Relaxed structures: Pn-3m SiC2N4(100) on Fm-3m CaO(100)

1 cell of SiC2N4(100) on 4 of CaO(100), with [001] along [011]; the film is strained by +2.1% and +2.1% in the plane and −4.7% along its normal. The learned potential PET-MAD placed the film on the substrate, for up to three pairs of terminations. DFT then relaxed up to 6 Å on each side of the interface, with the rest of the substrate held and the rest of the film rigid, and the same atoms of each slab alone.

The strained slab of Pn-3m SiC2N4(100) alone (12 C, 24 N and 6 Si atoms), relaxed in r2SCAN+rVV10:
42
Lattice="6.7783 0 0 0 6.7783 0 0 0 30.24" pbc="T T F"
N 4.141 5.953 7.035
N 5.351 3.801 7.132
C 4.819 4.843 7.08
Si 4.438 0.513 7.875
N 3.251 1.639 8.007
C 2.898 2.729 8.41
N 2.461 3.783 8.769
N 5.781 0.698 8.864
C 6.732 6.723 9.041
N 0.934 6.072 9.248
Si 1.781 4.781 9.942
N 0.693 3.848 10.837
N 3.06 5.494 10.809
C 0.168 2.974 11.487
C 3.55 6.367 11.489
N 6.434 2.096 12.146
N 4.06 0.462 12.153
Si 5.25 1.279 13.072
N 6.074 0.092 13.984
N 4.429 2.473 13.984
C 3.557 2.984 14.65
C 0.166 6.371 14.663
N 2.683 3.477 15.326
N 1.036 5.848 15.32
Si 1.866 4.668 16.236
N 3.06 5.494 17.137
N 0.693 3.848 17.166
C 0.168 2.974 17.815
C 3.55 6.367 17.818
N 4.06 0.462 18.482
N 6.434 2.096 18.474
Si 5.211 1.329 19.349
N 4.434 2.542 20.237
N 5.941 0.248 20.424
C 6.511 6.027 20.737
C 3.461 2.948 20.8
N 0.352 5.02 21.002
N 2.512 3.445 21.368
Si 0.928 3.699 21.78
N 0.036 2.733 22.721
C 0.503 1.544 23.03
N 0.886 0.46 23.291
